Relaxed structures from a DFT study of the basal 30° Shockley partial in InN (P63mc)

They can include metastable forms and reference structures, such as a clean host or a free molecule. Learned potentials proposed many of the starting structures, and made any amorphous part.

A clean dipole's atoms and cell (144 In and 144 N atoms, net moment 1 μB), relaxed in r2SCAN:
288
Lattice="19.0131 -17.2087 0.786 17.9608 17.2087 -1.0235 0 0 7.0954" pbc="T T T"
In 25.399 8.969 -0.491
N 25.412 5.43 -0.449
In 21.332 6.098 -0.363
N 15.158 8.251 -0.356
N 21.324 8.259 -0.397
In 13.1 8.922 -0.403
In 19.274 8.954 -0.354
N 13.117 11.109 -0.379
In 21.341 11.834 -0.372
In 19.348 3.222 -0.255
N 19.298 5.388 -0.326
In 15.173 6.073 -0.341
N 19.294 11.12 -0.334
In 15.186 11.788 -0.333
N 15.23 13.964 -0.267
N 21.393 13.996 -0.317
In 19.357 14.689 -0.267
N 13.417 -0.334 -0.056
In 21.526 0.339 -0.139
In 15.424 0.368 -0.094
N 21.702 -3.224 0.035
In 19.634 -2.528 0.018
In 25.862 -2.56 0.119
In 13.516 -2.497 0.12
N 25.922 -6.062 0.17
In 27.975 -5.378 0.32
In 9.49 -5.431 0.394
N 9.491 -3.299 0.356
N 27.949 -3.157 0.403
In 32.199 -2.564 0.497
N 7.441 -6.096 0.554
In 7.504 -2.507 0.599
N 32.385 -0.391 0.676
In 36.467 0.35 0.669
In 30.412 0.374 0.748
N 7.606 -0.351 0.841
N 1.521 -0.35 0.89
In 5.603 0.378 0.886
N 30.482 2.523 0.949
In 3.741 3.248 1.042
N 5.788 2.552 1.069
In 10.024 3.137 1.185
In 28.502 3.323 1.166
N 10.013 5.342 1.221
N 28.479 5.451 1.168
In 24.379 6.127 1.327
N 24.381 8.271 1.287
In 10.003 8.942 1.276
N 12.115 2.52 1.429
N 24.452 2.516 1.398
N 16.219 5.397 1.437
N 22.358 5.387 1.411
In 12.063 6.049 1.359
In 18.265 6.086 1.447
N 12.053 8.242 1.367
N 18.25 8.255 1.42
In 16.195 8.935 1.42
In 22.336 8.974 1.374
N 16.216 11.109 1.439
N 22.354 11.13 1.397
In 18.272 11.81 1.443
N 18.339 2.523 1.522
In 16.274 3.226 1.512
In 22.389 3.228 1.481
N 18.324 13.979 1.503
In 16.282 14.661 1.513
N 22.564 -0.379 1.644
In 24.544 0.364 1.589
N 16.457 -0.337 1.69
In 12.341 0.351 1.682
In 18.48 0.354 1.658
N 18.63 -14.687 1.823
N 18.624 -3.216 1.796
In 22.726 -2.553 1.807
In 16.567 -2.505 1.821
In 16.601 -13.982 1.871
N 16.638 -11.82 1.933
N 22.805 -11.788 1.882
In 18.69 -11.109 1.887
In 24.873 -11.115 1.921
N 18.7 -8.943 1.9
In 22.821 -8.255 1.904
In 16.653 -8.241 1.938
N 16.636 -6.079 1.913
N 22.808 -6.074 1.879
In 18.676 -5.385 1.869
In 24.859 -5.402 1.936
N 12.557 -3.258 1.905
N 24.812 -3.208 1.89
In 12.575 -11.087 2.035
N 12.57 -8.943 2.027
N 24.88 -8.93 1.956
In 12.565 -5.402 2.002
N 29.019 -6.063 2.093
In 10.505 -2.604 2.119
In 10.524 -8.25 2.162
N 10.527 -6.107 2.163
In 31.097 -5.418 2.181
In 29.067 -2.553 2.199
N 10.51 -0.505 2.174
In 6.44 -5.372 2.334
N 31.118 -3.229 2.259
N 6.478 -3.218 2.373
N 35.44 -0.376 2.434
In 4.457 -2.501 2.483
N 29.311 -0.366 2.483
In 33.424 0.338 2.462
N 4.57 -0.335 2.648
N 33.531 2.503 2.618
In 8.674 0.349 2.653
In 2.547 0.373 2.673
In 31.523 3.245 2.724
N 2.692 2.546 2.808
N 8.913 2.512 2.935
N 27.46 2.615 2.947
In 6.862 3.23 2.858
N 6.897 5.409 2.909
In 27.446 6.139 2.946
N 27.449 8.28 2.918
In 27.482 0.512 2.952
In 8.975 6.046 2.995
N 8.966 8.246 3.044
N 13.122 5.386 3.139
N 25.412 5.43 3.099
In 13.1 8.922 3.144
In 25.399 8.969 3.057
In 13.165 3.206 3.212
In 25.404 3.291 3.163
N 19.298 5.388 3.222
In 15.173 6.073 3.207
In 21.332 6.098 3.185
N 15.158 8.251 3.192
N 21.324 8.259 3.151
In 19.274 8.954 3.194
N 13.117 11.109 3.168
N 19.294 11.12 3.214
In 15.186 11.788 3.214
In 21.341 11.834 3.175
N 21.393 13.996 3.231
N 15.247 2.539 3.284
N 21.406 2.504 3.26
In 19.348 3.222 3.293
N 15.23 13.964 3.281
In 19.357 14.689 3.281
N 19.508 -0.358 3.44
N 25.646 -0.366 3.396
In 21.526 0.339 3.409
N 13.417 -0.334 3.492
In 15.424 0.368 3.454
In 19.664 -13.971 3.602
N 19.71 -6.079 3.646
In 21.757 -5.4 3.648
N 15.57 -3.21 3.602
N 21.702 -3.224 3.582
In 19.634 -2.528 3.566
N 19.713 -11.803 3.659
In 15.63 -11.109 3.711
In 21.771 -11.107 3.656
N 15.637 -8.952 3.715
N 21.782 -8.933 3.678
In 25.929 -8.259 3.732
In 19.727 -8.25 3.672
N 25.922 -6.062 3.717
In 15.612 -5.371 3.686
In 25.862 -2.56 3.666
In 13.516 -2.497 3.668
N 13.575 -11.812 3.804
In 13.595 -8.245 3.796
N 13.586 -6.098 3.775
In 9.49 -5.431 3.941
In 27.975 -5.378 3.868
N 9.492 -3.299 3.904
N 27.949 -3.157 3.951
In 32.199 -2.564 4.044
N 7.441 -6.096 4.102
In 7.504 -2.507 4.146
N 32.385 -0.391 4.224
In 36.467 0.35 4.217
In 30.412 0.374 4.296
N 7.606 -0.351 4.389
N 1.521 -0.35 4.438
In 5.603 0.378 4.434
N 30.482 2.523 4.496
N 5.788 2.552 4.617
In 3.741 3.248 4.59
In 10.024 3.137 4.733
In 28.502 3.323 4.714
N 28.479 5.451 4.715
N 10.013 5.342 4.769
N 24.381 8.271 4.835
In 10.003 8.942 4.824
N 24.452 2.516 4.946
In 12.063 6.049 4.907
In 24.379 6.127 4.874
N 12.053 8.242 4.915
In 22.336 8.974 4.922
N 22.354 11.13 4.944
N 12.115 2.52 4.977
In 22.389 3.228 5.028
N 16.219 5.397 4.984
N 22.358 5.387 4.958
In 18.265 6.086 4.994
N 18.25 8.255 4.968
In 16.195 8.935 4.967
N 16.216 11.109 4.987
In 18.272 11.81 4.991
In 24.544 0.364 5.137
N 18.339 2.523 5.069
In 16.274 3.226 5.06
N 18.324 13.979 5.05
In 16.282 14.661 5.061
N 22.564 -0.379 5.192
N 16.457 -0.337 5.237
In 12.341 0.351 5.23
In 18.48 0.354 5.206
N 18.624 -3.216 5.343
N 18.63 -14.687 5.37
In 16.601 -13.982 5.419
N 22.805 -11.788 5.43
In 18.69 -11.109 5.435
N 18.7 -8.943 5.448
N 22.808 -6.074 5.427
In 18.676 -5.385 5.417
N 24.812 -3.208 5.437
In 22.726 -2.553 5.355
In 16.567 -2.505 5.369
N 16.638 -11.82 5.481
In 24.873 -11.115 5.469
N 24.88 -8.93 5.504
In 22.821 -8.255 5.452
In 16.653 -8.241 5.485
N 16.636 -6.079 5.461
In 12.565 -5.402 5.55
In 24.859 -5.402 5.484
N 12.557 -3.258 5.453
In 12.575 -11.087 5.583
N 12.57 -8.943 5.574
N 29.019 -6.063 5.641
In 10.525 -8.25 5.71
N 10.527 -6.107 5.711
In 31.097 -5.418 5.729
In 10.505 -2.604 5.667
In 29.067 -2.553 5.746
N 10.51 -0.505 5.721
N 31.118 -3.229 5.807
In 6.44 -5.372 5.882
N 6.478 -3.218 5.921
In 4.457 -2.501 6.031
N 29.311 -0.366 6.03
N 35.44 -0.376 5.982
In 33.424 0.338 6.009
N 4.57 -0.335 6.196
In 8.674 0.349 6.201
In 2.547 0.373 6.221
N 33.531 2.503 6.166
In 31.523 3.245 6.272
N 2.692 2.546 6.355
In 6.862 3.23 6.405
In 27.482 0.512 6.499
N 8.913 2.512 6.483
N 27.46 2.615 6.494
N 6.897 5.409 6.457
In 8.975 6.046 6.543
In 27.446 6.139 6.494
N 27.449 8.28 6.465
N 8.966 8.246 6.592
In 25.404 3.291 6.711
N 13.122 5.386 6.687
N 15.247 2.539 6.832
N 21.406 2.504 6.808
In 13.165 3.206 6.76
N 25.646 -0.366 6.944
N 19.508 -0.358 6.988
In 19.664 -13.971 7.15
N 15.57 -3.21 7.15
N 19.713 -11.803 7.207
In 21.771 -11.107 7.204
N 21.782 -8.933 7.226
In 19.727 -8.25 7.22
N 19.71 -6.079 7.194
In 15.612 -5.371 7.234
In 21.757 -5.4 7.196
In 15.63 -11.109 7.258
N 15.637 -8.952 7.262
In 25.929 -8.259 7.28
In 13.595 -8.245 7.343
N 13.586 -6.098 7.323
N 13.575 -11.812 7.351

A clean dipole's atoms and cell (144 In and 144 N atoms, net moment 1 μB), relaxed in r2SCAN:
288
Lattice="18.9254 -17.2043 0.6379 18.0518 17.2043 -0.856 0 0 7.0954" pbc="T T T"
In 26.486 8.953 -0.482
N 22.395 8.228 -0.362
N 10.051 8.254 -0.366
N 14.211 5.415 -0.288
N 20.367 5.369 -0.274
In 16.264 6.088 -0.26
In 22.402 6.072 -0.329
N 16.245 8.261 -0.271
In 14.192 8.947 -0.291
In 20.352 8.942 -0.295
N 14.206 11.129 -0.263
N 20.367 11.104 -0.266
In 22.415 11.811 -0.337
N 16.325 2.538 -0.205
In 20.409 3.204 -0.222
In 16.275 11.8 -0.236
N 16.323 13.973 -0.155
In 20.441 14.683 -0.185
In 22.554 0.32 -0.141
In 16.449 0.367 -0.103
N 22.709 -3.244 0.009
In 14.504 -2.488 0.031
N 26.921 -6.075 0.141
N 10.494 -3.251 0.117
In 26.871 -2.57 0.1
In 10.486 -5.395 0.21
In 28.973 -5.379 0.3
In 8.441 -2.605 0.314
N 8.449 -6.107 0.362
N 28.958 -3.157 0.39
N 8.471 -0.506 0.36
In 33.207 -2.55 0.476
N 4.411 -3.237 0.567
N 33.413 -0.379 0.69
In 31.443 0.384 0.766
N 2.533 -0.357 0.868
In 6.642 0.337 0.879
In 0.517 0.357 0.9
N 31.542 2.531 0.988
In 4.848 3.211 1.114
N 6.899 2.499 1.183
In 29.561 3.325 1.201
N 29.553 5.452 1.198
In 6.966 6.032 1.249
In 25.452 6.114 1.349
N 25.461 8.259 1.298
N 25.51 2.504 1.42
N 11.114 5.399 1.401
N 23.432 5.368 1.444
In 11.087 8.949 1.412
In 23.406 8.938 1.41
N 23.416 11.087 1.431
N 13.231 2.556 1.545
In 11.151 3.218 1.466
In 23.449 3.209 1.503
N 17.296 5.394 1.515
In 13.164 6.091 1.482
In 19.343 6.077 1.5
N 19.329 8.243 1.48
N 13.146 8.275 1.48
In 17.281 8.944 1.504
N 17.298 11.114 1.535
In 13.172 11.803 1.512
In 19.355 11.807 1.513
N 23.591 -0.395 1.64
In 25.574 0.35 1.59
N 19.402 2.506 1.555
In 17.347 3.224 1.568
N 19.408 13.973 1.585
In 17.374 14.669 1.625
N 19.606 -14.678 1.716
N 11.381 -0.322 1.723
N 17.472 -0.343 1.676
In 19.506 0.337 1.654
In 13.391 0.382 1.69
In 17.577 -13.967 1.754
N 17.62 -11.803 1.827
N 23.814 -11.817 1.815
In 19.681 -11.113 1.798
N 19.689 -8.944 1.826
In 17.643 -8.238 1.845
N 17.625 -6.072 1.829
N 23.811 -6.101 1.837
In 19.674 -5.397 1.809
N 13.506 -3.192 1.812
N 19.623 -3.226 1.757
In 23.735 -2.571 1.782
In 17.568 -2.512 1.765
In 13.555 -11.066 1.914
N 25.884 -8.974 1.924
N 13.557 -8.919 1.91
In 23.827 -8.288 1.853
In 13.534 -5.351 1.887
In 25.859 -5.416 1.908
N 25.82 -3.221 1.871
In 11.452 -2.487 1.879
In 11.509 -8.231 2.013
N 11.509 -6.085 1.983
N 30.02 -6.053 2.073
In 7.41 -5.437 2.14
N 7.427 -3.304 2.099
N 32.125 -3.215 2.238
In 30.075 -2.546 2.186
In 5.438 -2.521 2.342
N 36.463 -0.367 2.444
N 30.339 -0.363 2.496
In 34.454 0.352 2.478
N 5.569 -0.368 2.61
In 3.569 0.36 2.656
In 32.584 3.258 2.765
N 3.772 2.53 2.872
In 28.511 0.51 2.975
N 28.518 2.613 2.982
In 8.009 3.131 2.982
N 8.008 5.337 3.023
In 28.522 6.136 2.976
N 26.486 5.422 3.121
In 26.486 8.953 3.066
N 10.1 2.529 3.231
In 26.461 3.283 3.185
In 10.056 6.058 3.169
In 22.402 6.072 3.219
N 22.395 8.228 3.186
N 10.051 8.254 3.182
In 22.415 11.811 3.211
N 16.325 2.538 3.342
N 22.464 2.486 3.283
In 14.262 3.24 3.321
In 20.409 3.204 3.326
N 14.211 5.415 3.26
N 20.367 5.369 3.274
In 16.264 6.088 3.287
N 16.245 8.261 3.277
In 14.192 8.947 3.257
In 20.352 8.942 3.253
N 14.206 11.129 3.284
N 20.367 11.104 3.282
In 16.275 11.8 3.312
N 20.531 -0.375 3.433
N 26.672 -0.376 3.393
In 22.554 0.32 3.407
In 16.449 0.367 3.444
N 16.323 13.973 3.392
In 20.441 14.683 3.363
N 16.54 -14.688 3.522
In 20.656 -13.974 3.5
N 16.556 -3.201 3.542
In 20.643 -2.547 3.529
N 14.42 -0.32 3.471
In 10.311 0.359 3.467
N 20.707 -11.805 3.57
In 16.61 -11.092 3.605
In 22.776 -11.135 3.589
N 22.78 -8.957 3.625
N 16.615 -8.931 3.621
In 20.727 -8.265 3.6
N 20.709 -6.091 3.585
In 16.6 -5.366 3.602
In 22.761 -5.424 3.606
N 22.709 -3.244 3.556
In 26.871 -2.57 3.648
In 14.504 -2.488 3.579
N 14.554 -11.794 3.683
In 26.92 -8.275 3.702
In 14.575 -8.212 3.68
N 14.558 -6.055 3.661
N 26.921 -6.075 3.689
N 10.494 -3.251 3.664
N 10.485 -8.927 3.792
In 10.486 -5.395 3.758
In 28.973 -5.379 3.848
N 8.449 -6.107 3.91
N 28.958 -3.157 3.937
In 8.441 -2.605 3.861
N 8.471 -0.506 3.907
In 33.207 -2.55 4.024
N 4.411 -3.237 4.115
N 33.413 -0.379 4.237
In 31.443 0.384 4.313
N 2.533 -0.357 4.416
In 6.642 0.337 4.427
In 0.517 0.357 4.448
N 31.542 2.531 4.536
N 6.899 2.499 4.73
In 4.848 3.211 4.662
In 29.561 3.325 4.749
N 29.553 5.452 4.746
In 6.966 6.032 4.797
N 25.461 8.259 4.845
N 11.114 5.399 4.949
In 25.452 6.114 4.897
N 25.511 2.504 4.968
In 11.151 3.218 5.014
N 23.432 5.368 4.992
In 13.164 6.091 5.03
In 19.343 6.077 5.047
N 19.329 8.243 5.027
N 13.146 8.275 5.027
In 11.087 8.949 4.96
In 23.406 8.938 4.957
N 23.416 11.087 4.979
In 25.574 0.35 5.138
N 19.402 2.506 5.103
N 13.231 2.556 5.093
In 17.347 3.224 5.115
In 23.449 3.209 5.051
N 17.296 5.394 5.063
In 17.281 8.943 5.052
N 17.298 11.113 5.082
In 13.172 11.803 5.06
In 19.355 11.807 5.061
N 19.408 13.973 5.133
N 23.591 -0.395 5.187
N 17.472 -0.343 5.223
In 19.506 0.337 5.201
In 13.391 0.382 5.237
In 17.374 14.669 5.173
N 19.606 -14.678 5.264
In 17.577 -13.967 5.302
In 19.681 -11.113 5.346
N 19.623 -3.226 5.305
In 23.735 -2.571 5.33
In 17.568 -2.512 5.312
N 11.381 -0.322 5.271
N 17.62 -11.803 5.374
N 23.814 -11.817 5.363
N 19.689 -8.944 5.374
In 23.827 -8.288 5.4
In 17.643 -8.238 5.392
N 17.625 -6.072 5.377
N 23.811 -6.101 5.384
In 13.534 -5.351 5.435
In 19.674 -5.397 5.357
N 13.506 -3.192 5.359
N 25.82 -3.221 5.419
In 11.452 -2.487 5.427
In 13.555 -11.066 5.462
N 25.884 -8.974 5.472
N 13.557 -8.919 5.458
N 11.509 -6.085 5.531
In 25.859 -5.416 5.456
In 11.509 -8.231 5.56
N 30.02 -6.053 5.621
N 7.427 -3.303 5.646
In 7.41 -5.437 5.688
In 30.075 -2.546 5.734
N 32.125 -3.215 5.786
In 5.438 -2.521 5.889
N 30.339 -0.363 6.044
N 36.463 -0.367 5.991
In 34.454 0.352 6.026
N 5.569 -0.368 6.157
In 3.569 0.36 6.204
In 32.584 3.258 6.313
N 3.772 2.53 6.419
In 28.511 0.51 6.523
N 28.518 2.613 6.53
In 8.009 3.131 6.53
In 28.522 6.136 6.523
N 8.008 5.337 6.571
In 26.461 3.283 6.733
N 26.486 5.422 6.669
In 10.056 6.058 6.717
N 10.1 2.529 6.778
N 22.464 2.486 6.831
N 26.672 -0.376 6.941
In 14.262 3.24 6.869
In 20.656 -13.974 7.047
N 20.531 -0.375 6.981
N 14.42 -0.32 7.019
In 10.311 0.359 7.014
N 16.54 -14.688 7.069
N 20.707 -11.805 7.118
In 22.776 -11.135 7.137
In 20.727 -8.265 7.147
N 20.709 -6.091 7.133
In 16.6 -5.366 7.15
N 16.556 -3.201 7.09
In 20.643 -2.547 7.076
N 14.554 -11.794 7.23
In 16.61 -11.092 7.152
N 22.78 -8.957 7.172
N 16.615 -8.931 7.168
In 26.92 -8.275 7.249
In 14.575 -8.212 7.228
N 14.558 -6.055 7.208
In 22.761 -5.424 7.153
N 10.485 -8.927 7.34

A clean dipole's atoms and cell (142 In and 142 N atoms, net moment 4 μB), relaxed in r2SCAN:
284
Lattice="18.8452 -17.1497 0.644 17.9525 17.1497 -0.8619 0 0 7.0954" pbc="T T T"
In 26.351 8.917 -0.477
N 9.996 8.193 -0.371
N 22.27 8.244 -0.364
In 22.289 11.77 -0.352
N 14.104 5.361 -0.283
N 20.241 5.375 -0.269
In 16.153 6.057 -0.255
In 22.282 6.077 -0.324
N 16.136 8.227 -0.274
In 14.088 8.913 -0.295
In 20.225 8.919 -0.298
N 14.103 11.088 -0.274
N 20.244 11.085 -0.277
N 16.205 2.514 -0.19
In 14.151 3.194 -0.208
In 20.301 3.208 -0.209
In 16.158 11.783 -0.247
N 16.212 13.949 -0.175
In 20.321 14.635 -0.21
N 20.444 -0.341 -0.096
In 16.318 0.349 -0.081
In 22.492 0.357 -0.118
N 22.642 -3.192 0.019
In 20.581 -2.505 -0.007
N 14.262 -0.337 -0.044
In 10.036 0.244 0.01
N 26.795 -6.071 0.144
In 14.435 -2.503 0.056
In 26.785 -2.508 0.112
In 10.428 -5.386 0.235
N 10.405 -3.218 0.159
In 28.838 -5.358 0.295
In 8.409 -2.449 0.331
N 8.395 -6.065 0.37
N 28.831 -3.17 0.378
N 4.402 -3.216 0.545
In 33.011 -2.482 0.464
N 33.214 -0.327 0.65
In 31.178 0.462 0.687
N 2.581 -0.357 0.837
In 6.795 0.238 0.773
In 0.535 0.357 0.872
N 31.407 2.568 0.981
N 6.902 2.395 1.133
In 4.85 3.153 1.079
In 29.346 3.212 1.223
N 29.417 5.42 1.209
In 6.931 6.015 1.229
N 25.326 8.254 1.301
N 25.379 2.564 1.42
N 11.025 5.305 1.403
In 25.333 6.088 1.354
In 11.017 8.912 1.407
In 23.289 8.931 1.407
N 23.308 11.099 1.417
In 11.047 3.129 1.487
In 23.346 3.228 1.517
N 17.176 5.369 1.52
N 23.292 5.392 1.45
In 13.07 6.037 1.487
In 19.222 6.062 1.505
N 13.061 8.213 1.476
N 19.205 8.23 1.477
In 17.16 8.92 1.501
N 17.177 11.088 1.524
In 13.081 11.789 1.501
In 19.228 11.776 1.501
In 25.58 0.444 1.625
N 13.115 2.502 1.565
N 19.282 2.513 1.568
In 17.234 3.202 1.582
N 19.297 13.94 1.561
In 17.255 14.643 1.604
N 19.551 -14.634 1.698
In 17.511 -13.919 1.74
N 17.356 -0.335 1.697
N 23.53 -0.326 1.664
In 13.217 0.341 1.725
In 19.409 0.349 1.672
N 17.575 -11.756 1.822
N 23.727 -11.826 1.802
In 19.622 -11.076 1.79
N 19.635 -8.909 1.826
In 17.589 -8.208 1.848
N 23.712 -6.073 1.842
N 17.568 -6.041 1.841
In 19.613 -5.361 1.817
N 13.433 -3.197 1.836
N 19.554 -3.193 1.769
In 17.5 -2.5 1.781
In 23.676 -2.489 1.792
N 11.156 -0.358 1.794
In 13.487 -11.053 1.918
N 25.775 -8.959 1.921
N 13.508 -8.885 1.92
In 23.727 -8.246 1.851
In 13.481 -5.366 1.904
In 25.756 -5.372 1.911
N 25.734 -3.203 1.88
In 11.397 -2.521 1.925
In 11.455 -8.227 2.03
N 11.446 -6.055 2.008
N 29.869 -6.055 2.069
In 7.4 -5.377 2.145
N 7.446 -3.199 2.11
N 31.955 -3.188 2.226
In 29.889 -2.489 2.167
In 5.409 -2.527 2.319
N 36.293 -0.347 2.416
In 34.253 0.378 2.437
N 5.675 -0.377 2.534
N 30.358 -0.41 2.456
In 3.627 0.341 2.623
N 3.789 2.495 2.84
In 32.411 3.263 2.756
In 7.952 3.117 2.937
N 28.4 2.618 2.999
N 7.955 5.293 3.002
In 28.395 6.069 2.985
N 26.34 5.427 3.128
In 26.351 8.917 3.071
In 26.411 3.249 3.187
In 9.999 6.013 3.17
In 22.282 6.077 3.224
N 9.996 8.193 3.177
N 22.27 8.244 3.184
In 22.289 11.77 3.196
N 9.99 2.412 3.257
N 22.341 2.518 3.295
In 14.151 3.194 3.34
In 20.301 3.208 3.339
N 14.104 5.361 3.265
N 20.241 5.375 3.279
In 16.153 6.057 3.292
N 16.136 8.227 3.274
In 14.088 8.913 3.252
In 20.225 8.919 3.25
N 14.103 11.088 3.274
N 20.244 11.085 3.271
In 16.158 11.783 3.301
In 20.321 14.635 3.337
N 26.396 -0.409 3.404
In 22.492 0.357 3.43
N 16.205 2.514 3.358
N 16.212 13.949 3.372
N 16.489 -14.618 3.508
In 20.586 -13.94 3.48
In 20.581 -2.505 3.541
N 14.261 -0.337 3.504
N 20.444 -0.341 3.451
In 16.318 0.349 3.466
N 20.643 -11.777 3.561
In 16.557 -11.056 3.6
In 22.7 -11.117 3.578
N 16.571 -8.891 3.624
N 22.705 -8.944 3.623
In 20.661 -8.226 3.6
N 20.641 -6.056 3.593
In 16.543 -5.354 3.614
In 22.687 -5.362 3.612
N 16.483 -3.187 3.559
N 22.642 -3.192 3.567
In 14.435 -2.503 3.604
In 10.036 0.245 3.558
N 14.518 -11.731 3.687
In 14.522 -8.208 3.69
In 26.797 -8.248 3.699
N 26.795 -6.071 3.691
N 14.504 -6.04 3.678
N 10.405 -3.218 3.707
In 26.785 -2.508 3.66
N 10.44 -8.9 3.809
In 10.428 -5.386 3.782
In 28.838 -5.358 3.843
N 8.395 -6.064 3.918
N 28.831 -3.17 3.926
In 8.409 -2.45 3.879
In 33.011 -2.482 4.011
N 4.402 -3.216 4.093
N 33.214 -0.327 4.198
In 31.178 0.462 4.235
In 6.795 0.238 4.321
N 2.581 -0.357 4.385
In 0.535 0.357 4.419
N 31.407 2.568 4.528
In 4.85 3.153 4.627
N 6.902 2.395 4.681
In 29.346 3.212 4.771
N 29.417 5.42 4.757
In 6.931 6.015 4.777
N 25.326 8.254 4.849
In 25.333 6.088 4.902
N 25.379 2.564 4.967
In 11.047 3.129 5.034
N 11.025 5.306 4.951
N 23.292 5.392 4.998
In 13.07 6.037 5.034
N 13.061 8.213 5.024
N 19.205 8.23 5.025
In 11.017 8.912 4.955
In 17.16 8.92 5.048
In 23.289 8.931 4.955
N 23.308 11.099 4.965
In 13.081 11.789 5.049
In 19.228 11.776 5.049
N 13.115 2.502 5.113
N 19.282 2.513 5.116
In 17.234 3.202 5.13
In 23.346 3.228 5.064
N 17.176 5.369 5.068
In 19.222 6.062 5.052
N 17.177 11.088 5.072
N 19.297 13.94 5.108
N 19.551 -14.634 5.245
N 17.356 -0.335 5.245
N 23.53 -0.326 5.211
In 19.409 0.349 5.22
In 25.58 0.444 5.172
In 17.255 14.643 5.152
In 17.511 -13.919 5.288
In 19.622 -11.076 5.337
N 19.554 -3.193 5.317
In 17.5 -2.5 5.329
In 23.676 -2.489 5.34
N 11.157 -0.358 5.342
In 13.217 0.341 5.272
N 17.575 -11.756 5.37
N 23.727 -11.826 5.35
N 19.635 -8.909 5.374
In 17.589 -8.208 5.396
In 23.727 -8.246 5.399
N 23.712 -6.073 5.39
N 17.568 -6.041 5.388
In 19.613 -5.361 5.365
N 13.434 -3.197 5.384
N 25.734 -3.203 5.428
In 13.487 -11.053 5.465
N 25.775 -8.959 5.469
N 13.508 -8.885 5.467
In 13.481 -5.366 5.452
In 25.756 -5.372 5.459
In 11.397 -2.521 5.473
In 11.455 -8.227 5.578
N 11.446 -6.055 5.556
N 29.869 -6.055 5.617
In 7.4 -5.377 5.693
N 7.446 -3.199 5.657
In 29.889 -2.489 5.715
N 31.955 -3.188 5.774
In 5.409 -2.527 5.866
N 30.358 -0.41 6.004
N 36.293 -0.347 5.964
In 34.253 0.378 5.984
N 5.675 -0.377 6.082
In 3.627 0.341 6.17
In 32.411 3.263 6.304
N 3.789 2.495 6.387
N 28.4 2.618 6.546
In 7.952 3.117 6.485
N 7.955 5.293 6.549
In 28.395 6.069 6.533
In 26.411 3.249 6.735
N 26.34 5.427 6.676
In 9.999 6.013 6.717
N 9.99 2.412 6.804
N 22.341 2.518 6.843
In 20.586 -13.94 7.028
N 26.396 -0.409 6.952
N 16.489 -14.618 7.056
N 20.643 -11.777 7.109
In 16.557 -11.056 7.147
In 22.7 -11.117 7.125
In 20.661 -8.226 7.148
N 20.641 -6.056 7.141
N 16.483 -3.187 7.106
N 14.518 -11.731 7.235
N 16.571 -8.891 7.171
N 22.705 -8.944 7.171
In 14.522 -8.208 7.238
In 26.797 -8.248 7.247
N 14.504 -6.041 7.225
In 16.543 -5.354 7.162
In 22.687 -5.362 7.16
N 10.44 -8.9 7.357

The stacking fault alone (6 In and 6 N atoms), relaxed in r2SCAN:
12
Lattice="3.0724 0 1.7738 -1.0241 17.2027 -1.7738 0 0 3.5477" pbc="T T T"
In -0.512 11.812 0.887
N -0.512 13.979 0.887
In 2.56 0.351 2.661
N 2.56 2.524 2.661
In 0.512 3.225 2.661
N 0.512 5.392 2.661
In 2.56 6.087 2.661
N 2.56 8.254 2.661
In 0.512 8.949 2.661
N 0.512 11.117 2.661
In 0.512 14.677 2.661
N 0.512 16.85 2.661
